Relaxed surfaces of Ba2Sr3Sb3 (P63/mcm)

Miller indices refer to the conventional cell with roughly a = 9.7 Å, c = 7.7 Å. A slab's termination, or an adsorbate's site, needn't be the most stable one. Unless it was free, the lattice is the bulk crystal's, which may come from another functional.

A (0001) slab (8 Ba, 12 Sb and 12 Sr atoms, net moment 2 μB), relaxed in r2SCAN+rVV10:
32
Lattice="9.742 0 0 -4.871 8.4368 0 0 0 31.0362" pbc="T T F"
Ba 4.871 2.812 7.946
Sb 6.014 0.144 9.782
Sb 1.989 3.156 9.782
Sb 6.61 5.136 9.782
Sr -1.208 2.22 10.247
Sr 3.552 6.281 10.247
Sr -2.344 8.372 10.247
Ba 0 5.625 11.394
Ba 4.871 2.812 11.801
Sb -1.836 3.267 13.618
Sb 2.96 5.214 13.618
Sb -1.124 8.393 13.618
Sr 7.267 0.016 13.724
Sr 1.251 2.136 13.724
Sr 6.095 6.285 13.724
Ba 0 5.625 15.458
Ba 4.871 2.812 15.578
Sr -1.224 2.152 17.312
Sr 3.62 6.301 17.312
Sr -2.396 8.421 17.312
Sb 5.995 0.044 17.418
Sb 1.911 3.223 17.418
Sb 6.707 5.17 17.418
Ba 0 5.625 19.236
Ba 4.871 2.812 19.642
Sr 7.215 0.064 20.79
Sr 1.319 2.156 20.79
Sr 6.079 6.216 20.79
Sb -1.739 3.3 21.254
Sb 2.882 5.28 21.254
Sb -1.143 8.293 21.254
Ba 0 5.625 23.09

A (11-21) slab (12 Ba, 18 Sb and 18 Sr atoms, net moment 5.8 μB), relaxed in r2SCAN+rVV10 with the first 22 atoms held:
48
Lattice="12.3669 0 0 0.8557 12.3373 0 0 0 28.0944" pbc="T T F"
Ba 8.53 0.266 12.004
Sr 4.495 1.261 12.021
Sr 1.569 4.397 12.021
Sr 7.816 4.36 11.987
Sr 4.891 7.496 11.987
Ba 0.856 8.491 12.004
Sr 9.188 8.572 12.996
Sb 11.163 5.979 13.504
Sb 6.737 10.723 13.504
Sb 12.034 11.228 13.978
Sb 2.044 1.907 14.134
Ba 10.876 2.455 14.056
Ba 3.202 10.68 14.056
Sb 7.341 2.413 14.608
Sb 2.915 7.157 14.608
Sr 4.891 4.563 15.116
Ba 4.693 0.532 16.108
Ba 0.856 4.645 16.108
Sr 9.188 5.64 16.125
Sr 12.509 8.739 16.091
Sr 6.262 8.775 16.125
Sr 9.584 11.875 16.091
Ba 8.051 4.003 7.794
Ba 4.55 7.754 7.794
Sr 9.587 0.398 8.287
Sr 1.06 9.536 8.287
Sr 4.281 3.994 9.087
Sb 6.516 1.528 9.393
Sb 1.975 6.395 9.393
Sb 7.205 6.723 9.721
Ba 10.829 6.231 9.897
Ba 6.966 10.372 9.897
Sb 10.631 9.919 9.988
Sb 10.606 2.793 10.417
Sb 3.521 10.387 10.417
Sr 0.347 0.324 11.189
Sr 0.648 0.605 16.945
Sb 10.47 2.529 17.472
Sb 3.247 10.27 17.472
Sb 6.614 6.171 18.01
Ba 7.159 2.759 18.404
Sb 3.081 2.874 18.413
Ba 3.248 6.951 18.404
Sb 11.888 6.784 18.586
Sb 7.591 11.39 18.586
Sr 8.965 8.364 19.005
Sr 12.422 3.817 19.663
Sr 4.667 12.128 19.663

A (10-12) slab (12 Ba, 18 Sb and 18 Sr atoms, net moment 2 μB), relaxed in r2SCAN+rVV10 with the first 16 atoms held:
48
Lattice="9.742 0 0 0 18.5136 0 0 0 25.4129" pbc="T T F"
Sb 1.873 6.875 11.372
Sb 2.998 16.132 11.372
Sr 8.504 5.873 11.824
Sr 6.109 15.13 11.824
Ba 4.871 0.572 12.128
Ba 0 9.828 12.128
Sr 2.476 3.918 12.706
Sb 5.996 3.918 12.706
Sr 2.395 13.175 12.706
Sb 8.617 13.175 12.706
Ba 4.871 7.265 13.285
Ba 0 16.522 13.285
Sr 8.504 1.964 13.589
Sr 6.109 11.221 13.589
Sb 1.873 0.962 14.041
Sb 2.998 10.219 14.041
Sb 8.139 5.222 8.296
Sb 6.474 14.479 8.296
Ba 9.461 8.263 8.417
Ba 5.152 17.52 8.417
Sr 1.334 4.397 8.929
Sr 3.537 13.654 8.929
Sb 3.782 2.296 9.304
Sb 1.089 11.552 9.304
Ba 5.059 5.758 9.429
Ba 9.554 15.014 9.429
Sr 7.18 2.55 9.713
Sr 7.433 11.806 9.713
Sr 1.308 0.509 10.527
Sr 3.563 9.766 10.527
Sb 6.695 8.742 10.607
Sb 7.918 17.999 10.607
Sb 7.918 8.352 14.806
Sb 6.695 17.608 14.806
Sr 1.308 7.328 14.886
Sr 3.563 16.585 14.886
Sr 7.18 5.287 15.7
Sr 7.433 14.544 15.7
Ba 5.059 2.079 15.983
Ba 9.554 11.336 15.983
Sb 3.782 5.541 16.109
Sb 1.089 14.798 16.109
Sr 1.334 3.44 16.484
Sr 3.537 12.697 16.484
Ba 5.152 8.831 16.996
Ba 9.461 18.087 16.996
Sb 8.139 2.615 17.117
Sb 6.474 11.871 17.117

A (11-20) slab (12 Ba, 18 Sb and 18 Sr atoms, net moment 5.9 μB), relaxed in r2SCAN+rVV10 with the first 20 atoms held:
48
Lattice="7.6181 0 0 0 16.8736 0 0 0 30.4129" pbc="T T F"
Ba 0 2.812 12.771
Ba 3.809 2.812 12.771
Ba 0 14.061 12.771
Ba 3.809 14.061 12.771
Sb 1.905 0 13.896
Sr 5.714 6.293 14.009
Sr 5.714 10.581 14.009
Sb 1.905 5.193 14.644
Sb 1.905 11.681 14.644
Sr 5.714 0 15.166
Sr 1.905 8.437 15.247
Sb 5.714 3.244 15.769
Sb 5.714 13.63 15.769
Sr 1.905 2.144 16.404
Sr 1.905 14.729 16.404
Sb 5.714 8.437 16.517
Ba 0 5.625 17.642
Ba 3.809 5.625 17.642
Ba 0 11.249 17.642
Ba 3.809 11.249 17.642
Ba 3.611 5.403 8.129
Ba 3.611 11.471 8.129
Sb 2.412 8.437 9.053
Sr 6.322 2.392 9.178
Sr 6.322 14.481 9.178
Sb 1.884 3.133 9.808
Sb 1.884 13.741 9.808
Sr 2.362 0 10.402
Sr 5.418 8.437 10.488
Sb 5.711 5.204 10.899
Sb 5.711 11.67 10.899
Sr 1.543 6.216 11.383
Sr 1.543 10.658 11.383
Sb 5.74 0 11.453
Sr 5.352 2.221 19.03
Sb 1.931 8.437 18.96
Sr 5.352 14.653 19.03
Sb 1.902 3.233 19.514
Sb 1.902 13.641 19.514
Sr 1.609 0 19.925
Sr 6.171 8.437 20.01
Sb 5.693 5.304 20.605
Sb 5.693 11.569 20.605
Sr 2.513 6.044 21.235
Sr 2.513 10.829 21.235
Sb 6.221 0 21.36
Ba 7.42 3.034 22.284
Ba 7.42 13.84 22.284

A (11-21) slab (12 Ba, 18 Sb and 18 Sr atoms, net moment 4.6 μB), relaxed in r2SCAN+rVV10 with the first 22 atoms held:
48
Lattice="12.3669 0 0 0.8557 12.3373 0 0 0 28.1114" pbc="T T F"
Ba 4.693 0.532 12.004
Ba 0.856 4.645 12.004
Sr 9.188 5.64 12.021
Sr 12.509 8.739 11.987
Sr 6.262 8.775 12.021
Sr 9.584 11.875 11.987
Sr 0.658 0.614 12.996
Sb 10.574 2.764 13.504
Sb 3.489 10.358 13.504
Sb 3.504 3.27 13.978
Ba 7.039 2.722 14.056
Sb 6.737 6.286 14.134
Ba 3.202 6.834 14.056
Sb 12.034 6.792 14.608
Sb 7.608 11.535 14.608
Sr 9.584 8.942 15.116
Sr 3.979 0.78 16.091
Sr 10.099 0.817 16.125
Sr 1.054 3.916 16.091
Ba 9.386 4.911 16.108
Ba 5.548 9.023 16.108
Sr 1.513 10.018 16.125
Ba 0.779 8.25 7.993
Sr 1.956 4.666 8.248
Sr 5.324 1.44 8.402
Sr 9.354 8.916 9.197
Sb 11.201 5.967 9.364
Sb 6.739 10.783 9.51
Ba 10.71 2.291 9.69
Sb 11.978 11.017 9.709
Ba 3.227 10.669 9.903
Sb 2.223 1.965 9.968
Sb 2.977 7.159 10.429
Sb 7.396 2.614 10.621
Sr 4.94 4.632 11.209
Sr 5.301 4.924 16.902
Sb 2.846 6.942 17.49
Sb 7.264 2.397 17.682
Sb 8.018 7.591 18.144
Ba 7.87 11.224 18.208
Ba 11.898 7.264 18.421
Sb 11.486 10.876 18.403
Sb 4.357 11.11 18.602
Sb 11.408 3.589 18.747
Sr 0.888 0.64 18.914
Sr 4.917 8.115 19.709
Sr 8.285 4.89 19.864
Ba 9.463 1.306 20.118

A (21-31) slab (16 Ba, 24 Sb and 24 Sr atoms, net moment 7.8 μB), relaxed in r2SCAN+rVV10 with the first 22 atoms held:
64
Lattice="12.3669 0 0 5.5485 17.2122 0 0 0 27.6778" pbc="T T F"
Sr 13.88 12.669 11.657
Ba 5.548 11.698 11.878
Sb 2.633 0.392 11.973
Sb 6.752 1.799 12.764
Ba 9.386 7.705 12.858
Sr 13.421 6.734 13.079
Ba 7.895 14.314 13.349
Sb 11.43 13.8 13.555
Sr 3.979 3.689 13.827
Sr 5.351 8.02 13.802
Sb 15.267 10.229 13.783
Sr 10.099 3.732 13.851
Sb 16.727 14.404 13.895
Sr 14.276 16.614 13.876
Sb 8.197 10.834 14.123
Ba 11.732 10.32 14.329
Sr 0.658 0.687 14.599
Ba 10.241 16.929 14.819
Sb 7.326 5.623 14.914
Sb 11.445 7.03 15.705
Ba 14.078 12.935 15.8
Sr 5.746 11.965 16.021
Sr 14.404 15.36 7.961
Sb 6.118 0.09 8.172
Sr 6.449 11.396 8.229
Ba 7.965 16.658 8.262
Sb 11.33 0.315 8.454
Sr 9.514 7.74 8.909
Ba 13.043 5.898 9.059
Sb 15.875 12.468 9.109
Sr 8.664 1.569 9.899
Ba 4.46 2.485 9.921
Sb 7.913 13.726 9.924
Ba 3.134 9.105 10.303
Sb 6.862 8.782 10.461
Sr 12.582 2.285 10.739
Sb 10.257 4.844 10.676
Sr 4.941 15.283 10.686
Sb 12.026 9.003 10.828
Sr 10.991 15.872 10.976
Sb 3.42 5.632 11.139
Sr 9.669 11.35 11.098
Ba 6.867 5.205 11.41
Ba 7.211 2.217 16.268
Sb 10.658 1.789 16.539
Sr 9.958 13.284 16.58
Sr 8.635 8.762 16.702
Sb 7.601 15.631 16.85
Sr 13.863 5.137 16.939
Sb 3.821 2.577 17.002
Sr 14.686 9.351 16.992
Sb 12.764 15.852 17.217
Ba 16.493 15.528 17.375
Ba 9.619 4.937 17.757
Sr 5.415 5.853 17.778
Sb 11.714 10.908 17.754
Ba 1.035 1.524 18.619
Sb 16.119 12.166 18.569
Sr 10.112 16.894 18.769
Sb 2.749 7.106 19.224
Ba 11.662 7.975 19.416
Sr 13.178 13.237 19.449
Sb 7.961 7.332 19.505
Sr 5.223 9.274 19.717

A (21-32) slab (20 Ba, 30 Sb and 30 Sr atoms, net moment 6.2 μB), relaxed in r2SCAN+rVV10 with the first 32 atoms held:
80
Lattice="12.3669 0 0 2.9814 20.7068 0 0 0 28.6063" pbc="T T F"
Sb 9.467 12.727 11.923
Ba 11.511 2.926 11.955
Ba 13.002 13.279 11.955
Sb 12.715 16.842 12.112
Sr 14.691 19.485 12.128
Sr 3.179 3.898 12.169
Sb 4.17 13.128 12.487
Sr 12.225 6.942 12.75
Sr 6.105 6.971 12.79
Sb 1.793 0.785 13.052
Sr 2.783 10.016 13.371
Sr 6.62 15.135 13.412
Sb 8.596 17.778 13.428
Ba 5.328 0.634 13.585
Sb 8.863 1.187 13.617
Ba 6.818 10.988 13.585
Sb 5.63 4.113 14.368
Ba 9.165 4.665 14.4
Ba 10.656 15.019 14.4
Sb 8.878 8.228 14.557
Sr 10.854 10.871 14.573
Sr 2.324 15.99 14.614
Sb 12.7 4.514 14.933
Sr 11.369 19.035 15.195
Sr 5.249 19.064 15.235
Sb 13.304 12.878 15.497
Sr 11.313 1.402 15.816
Sr 2.783 6.521 15.857
Sb 4.759 9.164 15.873
Ba 2.981 2.373 16.03
Ba 4.472 12.727 16.03
Sb 8.007 13.279 16.062
Ba 13.366 17.987 8.317
Sr 10.57 3.656 8.428
Ba 11.736 7.489 8.582
Sb 13.087 14.257 8.651
Sr 11.003 11.837 8.836
Ba 2.872 11.459 9.101
Ba 1.704 1.096 9.218
Sb 4.094 18.415 9.233
Sb 10.367 0.724 9.474
Sb 1.135 4.78 9.61
Sr 3.083 7.447 9.905
Sr 6.692 12.576 10.066
Sb 5.003 1.144 10.242
Sr 10.245 15.643 10.26
Sr 3.262 15.651 10.482
Sb 5.494 9.509 10.679
Sb 9.377 5.689 10.795
Ba 10.712 19.773 10.918
Sb 12.778 9.729 10.972
Sr 7.423 3.028 11.116
Ba 9.024 9.051 11.064
Sr 6.493 18.97 11.17
Ba 8.079 16.798 16.743
Sr 7.092 2.195 16.816
Ba 6.684 6.447 16.79
Sb 4.549 16.313 17.093
Sb 8.162 20.215 17.124
Sb 11.92 16.629 17.322
Sr 1.863 10.29 17.42
Sr 10.367 7.334 17.661
Sb 9.487 4.053 17.795
Sr 7.048 10.451 17.868
Sr 14.491 18.625 17.973
Sb 1.106 0.51 18.294
Sr 10.199 14.086 18.456
Ba 12.866 4.193 18.643
Sb 4.42 4.464 18.62
Sb 13.408 7.526 18.627
Ba 14.38 14.493 18.677
Sb 4.117 11.779 19.326
Sr 6.128 14.268 19.345
Sr 10.245 18.792 19.367
Sr 4.043 1.474 19.642
Sb 7.731 7.965 19.701
Ba 5.861 18.466 19.658
Ba 4.212 8.099 19.803
Sr 7.42 4.847 20.162
Sb 8.462 16.239 20.179

A (21-32) slab (20 Ba, 30 Sb and 30 Sr atoms, net moment 6 μB), relaxed in r2SCAN+rVV10 with the first 32 atoms held:
80
Lattice="12.3669 0 0 2.9814 20.7068 0 0 0 29.2277" pbc="T T F"
Sb 10.323 0.634 12.544
Ba 1.491 1.187 12.576
Ba 2.981 11.54 12.576
Sb 1.204 4.75 12.734
Sr 3.179 7.392 12.75
Sr 7.016 12.512 12.79
Sb 5.026 1.036 13.109
Sr 3.695 15.557 13.371
Sr 9.942 15.585 13.412
Sb 5.63 9.399 13.674
Sr 7.476 3.043 14.033
Sb 9.452 5.685 14.049
Sr 6.62 18.63 13.992
Ba 9.165 9.248 14.206
Sb 12.7 9.801 14.239
Ba 10.656 19.602 14.206
Ba 11.511 2.926 15.021
Sb 9.467 12.727 14.989
Ba 13.002 13.279 15.021
Sr 3.179 3.898 15.235
Sb 12.715 16.842 15.179
Sr 14.691 19.485 15.195
Sb 4.17 13.128 15.554
Sr 12.225 6.942 15.816
Sr 6.105 6.971 15.857
Sb 1.793 0.785 16.119
Sr 2.783 10.016 16.438
Sr 6.62 15.135 16.478
Sb 8.596 17.778 16.494
Ba 5.328 0.634 16.651
Sb 8.863 1.187 16.684
Ba 6.818 10.988 16.651
Sr 10.883 9.041 8.426
Ba 1.691 5.772 8.835
Sb 10.584 5.963 8.896
Sr 2.04 12.457 8.983
Ba 3.207 16.091 9.142
Sb 1.672 2.066 9.266
Sr 14.895 20.403 9.456
Ba 6.739 20.038 9.733
Sb 1.509 9.487 9.94
Sb 4.861 6.402 10.001
Ba 5.488 9.705 9.986
Sb 4.977 13.421 10.31
Sr 6.879 16.094 10.553
Sr 7.547 0.503 10.724
Sr 11.14 3.498 10.797
Sb 8.851 9.884 10.794
Sr 7.932 6.525 10.93
Sr 4.128 3.535 11.039
Sb 9.332 18.116 11.309
Sb 13.241 14.324 11.505
Sb 4.253 18.333 11.62
Ba 12.869 17.673 11.683
Ba 11.636 7.46 11.817
Sr 11.335 11.649 11.762
Ba 10.53 15.068 17.41
Ba 9.298 4.854 17.545
Sr 10.832 10.879 17.466
Sb 5.547 4.195 17.608
Sb 8.925 8.204 17.723
Sb 12.835 4.411 17.919
Sr 5.672 18.993 18.188
Sr 14.235 16.003 18.297
Sb 13.315 12.644 18.433
Sr 11.027 19.03 18.43
Sr 11.638 1.318 18.504
Sr 2.921 6.434 18.675
Sb 4.823 9.106 18.918
Ba 4.312 12.823 19.242
Sb 4.938 16.126 19.226
Sb 8.291 13.041 19.288
Ba 3.06 2.49 19.494
Sr 7.272 2.125 19.771
Sb 8.128 20.461 19.962
Ba 6.593 6.437 20.086
Sr 7.76 10.071 20.245
Sb 11.582 16.565 20.332
Ba 8.109 16.755 20.393
Sr 11.283 13.486 20.802

A (11-22) slab (16 Ba, 24 Sb and 24 Sr atoms, net moment 7.7 μB), relaxed in r2SCAN+rVV10 with the first 32 atoms held:
64
Lattice="12.3669 0 0 0 16.8736 0 0 0 26.4159" pbc="T T F"
Sb 4.98 8.437 10.901
Sr 11.074 6.293 10.97
Sr 11.074 10.581 10.97
Sb 4.391 3.244 11.361
Sb 4.391 13.63 11.361
Sr 3.916 0 11.733
Sr 10.163 0 11.683
Ba 0.856 2.812 11.708
Ba 7.039 5.625 11.708
Ba 7.039 11.249 11.708
Ba 0.856 14.061 11.708
Sb 9.688 3.244 12.054
Sb 9.688 13.63 12.054
Sr 3.004 6.293 12.445
Sr 3.004 10.581 12.445
Sb 9.099 8.437 12.515
Sb 1.143 0 13.901
Sr 7.237 2.144 13.971
Sr 7.237 14.729 13.971
Sb 0.554 5.193 14.362
Sb 0.554 11.681 14.362
Ba 3.202 2.812 14.708
Ba 9.386 5.625 14.708
Sr 0.078 8.437 14.733
Sr 6.326 8.437 14.683
Ba 9.386 11.249 14.708
Ba 3.202 14.061 14.708
Sb 5.851 5.193 15.055
Sb 5.851 11.681 15.055
Sr 11.534 2.144 15.446
Sr 11.534 14.729 15.446
Sb 5.262 0 15.515
Ba 10.738 2.932 8.34
Ba 10.738 13.941 8.34
Sb 9.022 0 8.467
Sr 2.839 2.227 8.512
Sb 8.118 5.255 8.475
Ba 4.703 5.883 8.472
Ba 4.703 10.991 8.472
Sb 8.118 11.619 8.475
Sr 2.839 14.646 8.512
Sr 1.623 8.437 8.877
Sr 8.038 8.437 9.009
Sb 1.254 5.151 9.062
Sb 1.254 11.722 9.062
Sb 0.785 0 9.536
Sr 7.166 2.244 9.728
Sr 7.166 14.63 9.728
Sr 3.075 6.193 16.688
Sr 3.075 10.681 16.688
Sb 9.456 8.437 16.879
Sr 2.203 0 17.407
Sb 8.987 3.286 17.354
Sb 8.987 13.588 17.354
Sr 8.618 0 17.539
Ba 5.539 2.554 17.944
Sb 2.124 3.182 17.941
Sr 7.402 6.21 17.903
Sb 1.219 8.437 17.949
Sr 7.402 10.664 17.903
Sb 2.124 13.691 17.941
Ba 5.539 14.32 17.944
Ba 11.87 5.505 18.076
Ba 11.87 11.369 18.076

A (22-41) slab (20 Ba, 30 Sb and 30 Sr atoms, net moment 6 μB), relaxed in r2SCAN+rVV10 with the first 30 atoms held:
80
Lattice="16.8736 0 0 8.4368 15.9959 0 0 0 27.3991" pbc="T T F"
Sr 16.874 3.23 11.921
Sb 16.874 7.244 11.872
Sr 10.581 15.22 11.94
Sr 23.166 15.22 11.94
Sb 3.244 3.046 12.496
Sb 13.63 3.046 12.496
Ba 14.061 13.029 12.54
Ba 19.686 13.029 12.54
Sb 5.193 7.017 12.584
Sb 11.681 7.017 12.584
Sr 6.293 10.838 13.139
Sr 10.581 10.838 13.139
Sb 8.437 2.818 13.208
Sr 8.437 6.833 13.158
Ba 5.625 0.662 13.7
Ba 11.249 0.662 13.7
Sr 16.874 10.486 14.241
Sb 16.874 14.501 14.191
Sr 14.729 6.481 14.26
Sr 19.018 6.481 14.26
Sb 13.63 10.302 14.815
Sb 20.117 10.302 14.815
Ba 5.625 4.29 14.859
Ba 11.249 4.29 14.859
Sb 11.681 14.273 14.904
Sb 22.066 14.273 14.904
Sr 2.144 2.099 15.459
Sr 14.729 2.099 15.459
Sb 8.437 10.075 15.528
Sr 8.437 14.089 15.478
Sb 13.717 8.39 8.133
Sb 19.937 8.627 8.135
Ba 11.659 14.316 8.11
Sr 16.856 7.564 8.208
Sr 14.5 11.459 8.355
Sr 19.52 11.876 8.492
Sb 16.823 4.176 8.728
Ba 14.419 1.627 8.8
Ba 2.572 2.081 9.018
Sb 8.638 15.574 9.392
Sr 10.816 8.536 9.563
Sr 5.991 8.646 9.557
Sr 8.365 12.258 9.792
Ba 19.669 5.802 10.131
Ba 14.07 5.667 10.177
Sb 11.668 11.799 10.228
Sb 13.668 15.97 10.222
Sb 20.064 15.89 10.259
Sb 22.121 11.867 10.35
Sb 16.879 11.767 10.688
Sr 16.877 15.27 10.736
Sr 10.718 3.177 10.818
Sr 6.16 3.416 10.868
Ba 14.231 9.333 11.457
Ba 19.497 9.393 11.45
Ba 5.813 7.926 15.949
Ba 11.08 7.986 15.942
Sr 19.15 13.903 16.531
Sr 14.593 14.142 16.581
Sr 8.433 2.049 16.663
Sb 8.431 5.552 16.711
Sb 3.19 5.452 17.049
Sb 5.247 1.429 17.14
Sb 11.642 1.349 17.177
Sb 13.643 5.52 17.171
Ba 11.241 11.652 17.223
Ba 22.515 11.517 17.268
Sr 16.945 5.061 17.607
Sr 19.319 8.673 17.842
Sr 14.495 8.783 17.836
Sb 16.672 1.745 18.007
Ba 22.738 15.238 18.382
Ba 10.891 15.692 18.599
Sb 8.488 13.143 18.671
Sr 5.79 5.443 18.907
Sr 10.81 5.86 19.044
Sr 8.454 9.755 19.191
Ba 13.652 3.003 19.29
Sb 5.373 8.692 19.264
Sb 11.593 8.929 19.266

A (10-10) slab (8 Ba, 12 Sb and 12 Sr atoms, net moment 3.8 μB), relaxed in r2SCAN+rVV10 with the first 12 atoms held:
32
Lattice="7.6181 0 0 0 9.742 0 0 0 30.5293" pbc="T T F"
Sb 1.905 2.998 13.093
Sb 5.714 6.744 13.093
Ba 0 0 13.525
Ba 3.809 0 13.525
Sr 5.714 3.633 14.193
Sr 1.905 6.109 14.193
Sb 5.714 1.125 16.337
Sr 1.905 2.395 16.337
Sr 5.714 7.347 16.337
Sb 1.905 8.617 16.337
Sr 5.714 3.633 18.481
Sr 1.905 6.109 18.481
Sr 5.714 3.082 7.68
Sr 1.905 6.66 7.68
Sb 1.905 3.493 7.938
Sb 5.714 6.249 7.938
Sr 1.905 1.284 10.165
Sr 5.714 8.458 10.165
Ba 0 4.871 10.674
Ba 3.809 4.871 10.674
Sb 5.714 1.868 10.987
Sb 1.905 7.874 10.987
Ba 0 0 19.148
Ba 3.809 0 19.148
Sb 1.905 3.02 19.566
Sb 5.714 6.722 19.566
Sb 5.714 1.848 21.615
Sb 1.905 7.894 21.615
Ba 0 4.871 22.009
Ba 3.809 4.871 22.009
Sr 1.905 1.299 22.483
Sr 5.714 8.443 22.483

A (30-31) slab (16 Ba, 24 Sb and 24 Sr atoms, net moment 4 μB), relaxed in r2SCAN+rVV10 with the first 26 atoms held:
64
Lattice="9.742 0 0 4.871 24.3618 0 0 0 26.4187" pbc="T T F"
Sr 2.395 2.438 11.231
Sb 8.617 2.438 11.231
Sb 7.869 18.53 11.636
Sr 6.109 10.328 11.857
Ba 9.742 12.346 11.89
Ba 4.871 20.466 11.89
Sr 8.504 22.484 11.923
Sb 6.744 14.282 12.145
Sr 7.347 6.012 12.55
Sb 10.867 6.012 12.55
Sb 11.615 22.103 12.955
Sr 6.109 1.696 13.242
Sr 3.633 13.901 13.176
Ba 9.742 15.919 13.209
Ba 4.871 24.039 13.209
Sb 12.74 17.855 13.464
Sr 2.395 9.585 13.869
Sb 8.617 9.585 13.869
Sb 2.998 1.315 14.274
Ba 9.742 3.251 14.528
Sr 6.109 17.474 14.496
Ba 9.742 19.492 14.528
Sr 3.633 5.269 14.561
Sb 6.744 21.428 14.783
Sr 7.347 13.158 15.188
Sb 10.867 13.158 15.188
Ba 5.532 9.239 7.892
Sr 3.314 0.645 8.024
Sb 3.121 3.889 8.371
Sr 6.782 20.335 8.7
Sb 13.406 19.794 8.785
Sb 7.675 11.46 9.07
Ba 9.818 4.861 9.313
Ba 4.477 13.026 9.294
Sr 8.451 14.754 9.255
Sr 6.084 3.456 9.419
Sb 6.923 6.738 9.46
Sr 12.545 23.045 9.691
Sb 6.163 23.37 9.921
Ba 9.603 8.812 10.39
Sb 11.56 14.972 10.39
Ba 4.818 16.876 10.427
Sb 3.129 10.043 10.455
Sr 3.74 6.591 10.58
Sr 11.032 18.642 10.622
Sr 6.002 9.005 15.839
Sr 13.323 21.316 15.797
Sb 7.924 0.624 16.029
Sb 6.613 5.553 15.964
Ba 9.88 6.784 16.028
Ba 9.795 23.082 15.991
Sb 8.45 16.588 16.498
Sr 11.809 16.913 16.728
Sb 2.819 8.858 16.959
Sr 3.658 12.14 17
Ba 5.265 2.571 17.124
Ba 9.666 10.736 17.105
Sr 1.291 0.843 17.164
Sb 2.067 4.136 17.349
Sb 10.949 20.164 17.634
Sr 7.831 19.624 17.718
Sb 6.621 11.708 18.047
Sr 6.428 14.952 18.394
Ba 4.21 6.358 18.527
